Relaxed structures from a DFT study of an N vacancy near the interface of Si3N4 on the polar faces of Al0.25Ga0.75N

They can include metastable forms and reference structures, such as a clean host or a free molecule. Learned potentials proposed many of the starting structures, and made any amorphous part.

A periodic cell (Al40Ga110H42N291Si100, charge +1), relaxed in HSE06:
583
Lattice="11.0371 11.4701 0 -11.9201 11.4701 0 -0.3003 -0.2072 23.7841" pbc="T T T"
H -4.187 10.316 0.021
H 7.308 10.314 0.018
N 0.041 6.633 0.532
N -1.722 12.674 0.473
N 9.757 12.671 0.473
N -0.403 18.104 0.53
N -2.304 4.41 0.677
N -2.746 15.883 0.676
N 0.752 3.523 0.836
N 2.125 8.902 0.846
N -0.915 9.683 0.827
N -7.174 11.077 0.771
N 4.309 11.075 0.764
N -4.928 13.452 0.805
N 6.552 13.45 0.803
N -8.087 14.186 0.832
N 3.391 14.186 0.829
N 0.31 14.996 0.833
N -5.828 16.498 0.764
N 5.648 16.498 0.765
N -1.356 21.153 0.834
N -3.173 7.374 0.92
N -6.236 8.043 0.918
N 5.247 8.042 0.918
N -3.612 18.845 0.921
N 1.681 20.372 0.852
N 3.102 5.807 0.967
N -4.008 10.422 1.008
N 7.475 10.42 1.006
N -10.284 11.887 0.963
N 1.196 11.888 0.958
N 2.657 17.278 0.965
Ga -3.176 13.971 1.244
Ga 8.303 13.969 1.244
Ga -1.338 7.859 1.333
Al -2.227 10.971 1.318
Al 9.253 10.971 1.324
Ga -1.779 19.33 1.338
Al 0.405 1.68 1.358
Ga -0.526 4.873 1.393
Ga -3.644 5.574 1.442
Ga 1.789 7.052 1.375
Al 0.839 10.191 1.423
Ga -5.382 11.745 1.424
Ga 6.1 11.743 1.422
Ga -8.557 12.365 1.438
Ga 2.924 12.363 1.432
Al -0.035 13.151 1.355
Ga -6.232 14.663 1.399
Ga 5.247 14.661 1.397
Ga -0.968 16.345 1.394
Ga -4.085 17.046 1.445
Ga 1.345 18.522 1.377
Al 0.397 21.661 1.431
Ga 2.58 4.095 1.459
Al 4.765 6.269 1.458
Ga -4.491 8.631 1.546
Ga 6.99 8.632 1.549
Ga -7.579 9.331 1.5
Ga 3.903 9.33 1.495
Ga 2.138 15.565 1.458
Al 4.321 17.739 1.456
N -2.252 10.938 3.236
N 9.228 10.936 3.243
N 0.357 1.755 3.277
N -2.685 2.514 3.255
N -0.515 4.846 3.307
N -1.377 7.841 3.293
N 0.862 10.076 3.33
N -0.084 13.229 3.272
N -3.128 13.989 3.255
N -0.957 16.319 3.31
N -1.818 19.311 3.3
N 0.418 21.546 3.339
N 2.574 4.053 3.406
N -3.653 5.547 3.366
N 4.828 6.329 3.379
N 1.732 7.113 3.372
N -7.584 9.322 3.426
N 3.899 9.321 3.421
N -5.394 11.675 3.373
N 6.088 11.673 3.372
N -8.428 12.425 3.386
N 3.054 12.424 3.38
N -6.259 14.793 3.36
N 5.22 14.791 3.356
N 2.133 15.525 3.407
N -4.093 17.019 3.37
N 4.383 17.799 3.377
N 1.289 18.583 3.376
N -4.531 8.614 3.454
N 6.951 8.614 3.458
Ga -2.276 4.286 3.949
Al 3.041 5.829 3.918
Ga -0.932 9.647 3.929
Ga -10.235 11.916 3.921
Ga 1.246 11.917 3.911
Ga -1.822 12.713 3.94
Ga 9.656 12.711 3.947
Ga -4.922 13.483 3.926
Ga 6.557 13.482 3.925
Al 2.598 17.3 3.921
Ga -1.374 21.117 3.939
Ga 0.802 3.521 3.965
Ga -0.034 6.607 3.991
Ga -3.148 7.341 3.976
Al -6.264 8.079 4.015
Al 5.218 8.079 4.018
Al 2.14 8.854 3.996
Ga -4.025 10.435 3.969
Ga 7.455 10.434 3.976
Ga -7.135 11.143 4.037
Ga 4.346 11.143 4.034
Ga -8.018 14.225 3.989
Ga 3.462 14.224 3.986
Ga 0.36 14.992 3.965
Ga -2.717 15.758 3.955
Al -5.83 16.526 3.978
Al 5.647 16.525 3.973
Ga -0.476 18.078 3.998
Ga -3.589 18.812 3.984
Al 1.695 20.323 4.005
N 2.999 5.84 5.848
N -1.382 1.221 5.903
N 0.774 3.541 5.921
N -2.227 4.297 5.901
N -0.032 6.556 5.942
N -3.144 7.358 5.913
N -6.288 8.128 5.896
N 5.196 8.128 5.9
N -9.319 8.85 5.911
N 2.165 8.85 5.898
N -0.943 9.649 5.881
N -4.056 10.454 5.921
N 7.426 10.451 5.933
N -10.229 11.925 5.9
N 1.253 11.93 5.888
N -1.823 12.696 5.894
N -4.932 13.427 5.902
N 6.547 13.426 5.901
N -8.026 14.218 5.933
N 3.454 14.219 5.929
N 0.331 15.015 5.924
N -2.668 15.771 5.911
N -5.81 16.511 5.867
N 5.665 16.511 5.859
N 2.554 17.314 5.853
N -3.584 18.829 5.925
N -1.387 21.117 5.894
N -7.111 11.128 5.989
N 4.37 11.128 5.986
N -0.476 18.028 5.953
Ga -2.717 2.496 6.512
Ga 2.567 4.05 6.52
Al -0.496 4.799 6.522
Ga -3.605 5.556 6.495
Ga -6.705 6.318 6.512
Ga 4.772 6.317 6.513
Al 1.721 7.091 6.487
Ga -1.366 7.871 6.53
Ga -4.502 8.642 6.502
Ga 6.977 8.641 6.514
Al -7.585 9.363 6.524
Al 3.894 9.363 6.521
Ga 0.831 10.145 6.542
Ga -2.268 10.914 6.54
Al -5.373 11.681 6.529
Al 6.106 11.682 6.531
Ga -3.159 13.965 6.51
Ga -6.253 14.725 6.531
Ga 5.227 14.727 6.529
Ga 2.128 15.519 6.517
Al -0.937 16.272 6.531
Ga -4.047 17.028 6.506
Al 1.276 18.562 6.5
Ga -1.807 19.342 6.543
Ga 0.384 1.736 6.559
Ga -10.653 10.143 6.56
Ga 9.214 10.912 6.557
Ga -8.469 12.432 6.564
Ga 3.011 12.433 6.559
Ga -0.056 13.205 6.552
N -0.488 4.787 8.419
N -3.652 5.551 8.432
N 1.725 7.092 8.379
N -4.534 8.624 8.448
N -7.56 9.326 8.417
N 3.922 9.326 8.413
N -5.385 11.683 8.436
N 6.096 11.684 8.438
N -0.928 16.264 8.436
N 1.273 18.562 8.399
N 0.414 1.697 8.533
N -2.72 2.497 8.457
N 2.609 4.004 8.483
N -6.654 6.313 8.474
N 4.824 6.31 8.476
N -1.374 7.907 8.473
N 6.95 8.62 8.468
N -10.649 10.182 8.546
N 0.845 10.188 8.517
N -2.268 10.911 8.493
N 9.217 10.902 8.519
N -8.503 12.465 8.529
N 2.981 12.468 8.523
N -0.025 13.167 8.526
N -3.164 13.968 8.456
N -6.291 14.749 8.493
N 5.19 14.752 8.489
N 2.17 15.474 8.48
N -4.092 17.026 8.452
N -1.817 19.377 8.494
Ga -2.28 4.308 9.025
Al -5.372 5.031 9.047
Ga -0.04 6.6 9.022
Ga -3.166 7.357 9.012
Al -6.256 8.087 9.025
Al 5.218 8.084 9.024
Ga -2.723 15.771 9.023
Al -5.82 16.498 9.047
Ga -0.49 18.077 9.049
Ga -3.598 18.83 9.035
Ga -1.391 1.233 9.113
Ga 0.841 3.513 9.13
Ga 3.017 5.811 9.087
Ga -9.325 8.857 9.111
Ga 2.151 8.853 9.103
Ga -4.053 10.405 9.081
Ga 7.424 10.411 9.089
Ga -7.169 11.132 9.061
Ga 4.309 11.131 9.059
Ga -1.832 12.7 9.104
Ga -4.942 13.464 9.088
Ga 6.539 13.469 9.088
Al -8.027 14.224 9.1
Al 3.458 14.224 9.096
Ga 0.407 14.978 9.121
Ga 2.582 17.28 9.084
Ga -0.919 9.689 9.184
Al -10.208 11.92 9.171
Al 1.276 11.919 9.162
Ga -1.37 21.143 9.23
N -2.284 4.312 10.95
N -5.352 5 10.943
N -0.019 6.638 10.947
N -3.137 7.378 10.922
N -6.268 8.083 10.915
N 5.205 8.077 10.914
N -5.797 16.462 10.946
N 2.962 5.838 11.037
N -4.049 10.408 11.046
N -7.216 11.045 11.003
N 4.263 11.043 11.003
N -8.023 14.23 11.002
N 3.461 14.232 10.998
N -2.725 15.774 10.955
N 2.521 17.308 11.033
N -0.481 18.116 10.999
N -3.566 18.848 10.967
N -1.413 1.288 11.058
N 0.817 3.493 11.129
N -9.303 8.805 11.084
N 2.175 8.802 11.073
N 7.426 10.411 11.056
N -10.243 11.913 11.096
N 1.246 11.917 11.088
N -1.852 12.76 11.05
N -4.884 13.445 11.063
N 6.595 13.451 11.06
N 0.382 14.959 11.124
N -0.922 9.75 11.206
N -1.383 21.183 11.316
Ga -0.513 4.864 11.524
Ga 6.966 8.601 11.544
Ga -0.948 16.31 11.504
Ga -4.066 17.069 11.549
Al -2.695 2.581 11.574
Ga -3.618 5.619 11.579
Ga -6.694 6.272 11.553
Ga 4.775 6.265 11.554
Ga -1.382 7.895 11.6
Ga -4.495 8.592 11.561
Al -7.549 9.264 11.595
Al 3.919 9.262 11.592
Ga -5.457 11.631 11.591
Ga 6.016 11.643 11.589
Al -0.087 13.169 11.641
Al -3.137 14.035 11.572
Ga -6.259 14.686 11.626
Ga 5.227 14.7 11.622
Al 0.349 1.707 11.651
Al 1.665 7.069 11.674
Ga -2.347 11.018 11.745
Ga -8.448 12.432 11.703
Ga 3.033 12.434 11.701
Al 1.238 18.541 11.658
Ga 2.599 4.054 11.781
Ga 9.115 11.038 11.779
Ga 2.168 15.521 11.773
Ga -1.839 19.337 11.751
Ga -10.531 10.118 11.879
Ga 0.94 10.113 11.861
H 0.233 1.504 13.23
H -0.207 12.982 13.221
H -8.218 12.582 13.287
H 3.272 12.6 13.285
N -2.539 2.954 13.379
N 6.953 8.275 13.434
N -5.828 11.486 13.425
N 5.648 11.51 13.422
N -2.976 14.412 13.382
N -1.127 16.668 13.44
N -0.684 5.201 13.452
N -3.405 5.772 13.495
N -6.476 6.111 13.452
N 5.022 6.092 13.453
N 1.386 7.156 13.547
N -1.492 7.814 13.493
N -4.502 8.281 13.451
N 4.049 8.684 13.55
N -3.803 17.244 13.477
N 0.969 18.623 13.544
N -7.42 8.696 13.554
N 2.503 15.76 13.65
N 2.947 4.28 13.658
N -6.353 14.601 13.73
N 5.122 14.619 13.727
N -9.919 9.819 13.821
N 1.571 9.834 13.812
N -2.899 11.47 13.806
N 8.571 11.489 13.812
H -0.021 4.536 13.876
Si -2.328 4.572 13.928
H -7.204 9.632 13.935
H 4.257 9.617 13.941
H -5.382 14.847 13.946
H 6.092 14.872 13.943
Si -2.758 16.017 13.93
H -0.462 15.999 13.892
Si -3.086 7.413 14.007
Si -5.988 7.617 14.041
Si 5.461 7.609 14.04
Si -3.595 18.86 13.977
Si -0.221 6.841 14.114
Si -0.598 18.249 14.098
Si -7.374 16.113 14.216
Si 4.104 16.13 14.21
H 0.449 2.655 14.303
Si 2.373 8.347 14.313
H 0.007 14.12 14.29
Si 1.961 19.833 14.323
H -2.16 10.975 14.355
H 9.309 11.009 14.375
Si 5.152 12.838 14.449
Si -4.524 11.187 14.486
Si 6.946 11.227 14.486
Si -6.312 12.816 14.455
Si -3.076 13.183 14.565
Si 8.393 13.219 14.571
N 0.554 3.392 15.009
N 0.103 14.879 14.976
Si 2.172 3.91 15.126
Si -10.572 10.612 15.115
Si 0.897 10.607 15.108
N -4.656 12.858 15.143
N 6.811 12.882 15.149
Si 1.732 15.377 15.113
N -10.388 12.281 15.376
N 1.078 12.281 15.378
N -0.805 10.648 15.534
N -1.241 22.124 15.522
N -2.277 4.317 15.594
N -2.71 15.794 15.592
N -3.408 19.396 15.631
N 5.705 7.661 15.746
N -3.018 7.857 15.714
N -8.549 14.221 15.706
N 2.919 14.217 15.7
N -1.379 1.844 15.763
N -5.793 7.658 15.752
N -4.893 10.182 15.789
N 6.582 10.2 15.771
N -7.26 11.947 15.77
N 4.211 11.953 15.767
N -1.815 13.309 15.761
N -0.842 18.283 15.822
N -0.39 6.791 15.866
N -7.218 16.312 15.944
N 4.246 16.313 15.942
Si -0.862 3.466 16.025
N 2.818 8.05 16
N -8.672 8.051 16.005
Si -1.3 14.925 16.018
Si -0.094 0.819 16.127
Si -0.541 12.272 16.14
Si -8.892 12.661 16.145
Si 2.575 12.657 16.142
H -2.448 5.103 16.205
H -2.861 16.582 16.206
N 1.494 16.735 16.233
N 1.943 5.259 16.252
Si -4.446 8.593 16.293
Si 7.041 8.623 16.26
Si -1.676 7.584 16.749
Si -7.105 7.936 16.748
Si 4.382 7.935 16.744
N -10.192 10.028 16.748
N 1.289 10.024 16.744
Si -2.111 19.079 16.731
Si -6.208 10.873 16.78
Si 5.263 10.881 16.772
Si -7.386 14.823 16.842
Si 4.079 14.823 16.839
H -5.505 13.532 16.926
H 5.965 13.544 16.922
Si 0.488 5.755 17.006
Si 2.986 16.875 17.049
Si 0.046 17.222 16.996
Si 3.437 5.402 17.053
Si -0.803 21.685 17.148
Si -0.362 10.197 17.153
Si 2.513 9.163 17.443
N -7.239 9.582 17.375
N 4.249 9.581 17.371
N -0.413 4.22 17.466
Si -8.968 9.169 17.45
N -0.853 15.695 17.452
N -6.232 13.837 17.578
N 5.235 13.841 17.576
H -4.669 6.057 17.697
H -5.113 17.521 17.674
N -1.179 8.915 17.789
N -9.329 12.837 17.786
N 2.142 12.838 17.785
N -1.624 20.397 17.773
N -0.144 0.326 17.85
N -2.078 6.434 17.944
N 4.059 6.709 17.945
N -0.586 11.784 17.86
N -2.528 17.914 17.902
N 3.599 18.181 17.947
N -4.402 8.774 18.006
N 7.105 8.778 17.977
N -5.08 11.598 18.033
N 6.399 11.603 18.021
N 3.497 4.016 18.059
N 3.035 15.486 18.05
H -9.88 12.099 18.195
H 1.59 12.099 18.193
N 0.603 6.752 18.439
N 0.152 18.234 18.41
H 8.3 13.623 18.53
H -3.189 13.622 18.56
Si -3.993 17.468 18.63
Si -3.549 5.999 18.652
Si -4.115 10.367 18.732
Si 7.371 10.376 18.715
Si -9.241 14.21 18.797
Si 2.224 14.21 18.796
Si -1.418 3.9 18.905
Si -1.857 15.365 18.901
N -1.827 2.218 18.973
Si -6.022 12.76 19.011
Si 5.457 12.762 19.005
N -2.262 13.686 18.968
N -3.125 4.436 19.2
Si -0.91 6.52 19.229
N -9.375 8.85 19.18
N 2.112 8.851 19.178
N -3.561 15.911 19.187
Si -1.36 17.993 19.202
Si -1.111 0.697 19.272
N 8.979 10.684 19.339
Si -1.555 12.157 19.277
N -2.505 10.678 19.351
Si 6.504 8.135 19.548
Si -1.374 9.301 19.488
Si -1.816 20.778 19.48
Si -4.98 8.129 19.57
Si 4.275 6.285 19.667
Si 3.826 17.756 19.668
N 1.31 3.038 19.828
Si 1.603 7.271 19.785
N -6.94 11.409 19.81
N 4.536 11.416 19.8
N 0.85 14.508 19.822
Si 1.152 18.742 19.777
N -0.545 4.984 19.932
N -0.988 16.465 19.912
N -8.092 13.766 19.97
N 3.369 13.775 19.975
N -6.495 16.383 20.024
N 4.974 16.384 20.022
N 2.567 5.87 20.122
N -3.983 6.866 20.102
N -6.589 7.931 20.115
N 4.899 7.936 20.104
N 6.642 9.761 20.149
N 2.108 17.337 20.112
N -4.421 18.338 20.076
N -2.031 19.249 20.145
N -1.585 7.779 20.171
N -4.841 9.757 20.171
N -5.515 13.965 20.221
N 5.952 13.963 20.22
Si -4.376 4.062 20.294
Si -4.813 15.538 20.29
N -0.025 9.894 20.431
Si -9.761 10.069 20.423
Si 1.719 10.07 20.417
N -9.781 11.796 20.355
N 1.696 11.796 20.354
N -0.471 21.367 20.427
Si 1.128 4.665 20.469
Si 0.681 16.136 20.464
Si 4.784 9.749 20.64
Si 3.329 12.21 20.649
Si -7.02 14.843 20.612
Si 4.449 14.846 20.611
Si -6.695 9.746 20.652
Si -8.147 12.206 20.654
Si 1.131 1.606 20.905
Si 0.684 13.074 20.906
H -0.829 22.182 20.941
N -0.487 0.941 20.993
H -0.382 10.704 20.952
N -0.933 12.408 20.998
Si -2.789 7.377 21.321
H 0.149 8.224 21.346
Si -3.23 18.846 21.306
H -0.301 19.697 21.338
N 0.696 7.365 21.396
N 0.244 18.837 21.385
N -8.34 9.893 21.516
N 3.144 9.896 21.508
Si -4.218 10.093 21.77
Si 7.262 10.095 21.754
N -4.134 4.327 22.032
N -3.547 11.748 22.02
N 7.936 11.747 22.012
N -4.573 15.804 22.029
N 0.775 4.831 22.182
N -1.935 6.031 22.212
N -3.281 8.744 22.177
N 8.198 8.744 22.157
N 5.534 10.155 22.238
N 0.324 16.303 22.175
N -2.378 17.504 22.202
N -5.95 10.151 22.254
H -4.352 12.296 22.337
H 7.129 12.295 22.328
N -7.853 12.413 22.331
N 3.626 12.415 22.326
N -7.411 15.115 22.266
N 4.065 15.118 22.266
Si -1.666 1.256 22.377
N 1.668 2.299 22.395
N -1.37 3.035 22.382
H -6.016 6.141 22.393
H 5.459 6.142 22.393
Si -2.11 12.726 22.378
N 1.225 13.773 22.392
N -1.814 14.507 22.379
Si -0.168 6.241 22.493
Si -0.614 17.714 22.489
Si -2.522 4.406 22.688
Si -2.964 15.879 22.686
Si -7.428 10.83 22.806
Si 4.056 10.831 22.797
Si -6.158 16.223 22.794
Si 5.32 16.222 22.794
Si 0.369 3.351 22.896
Si -8.498 13.884 22.896
Si 2.98 13.885 22.893
Si -0.075 14.823 22.894
H 1.893 8.682 23.611
H -1.263 9.459 23.589
H 1.448 20.156 23.616
H -1.7 20.93 23.596
H -3.528 7.33 23.695
H -6.507 7.888 23.683
H 4.978 7.884 23.683
H -3.965 18.796 23.695
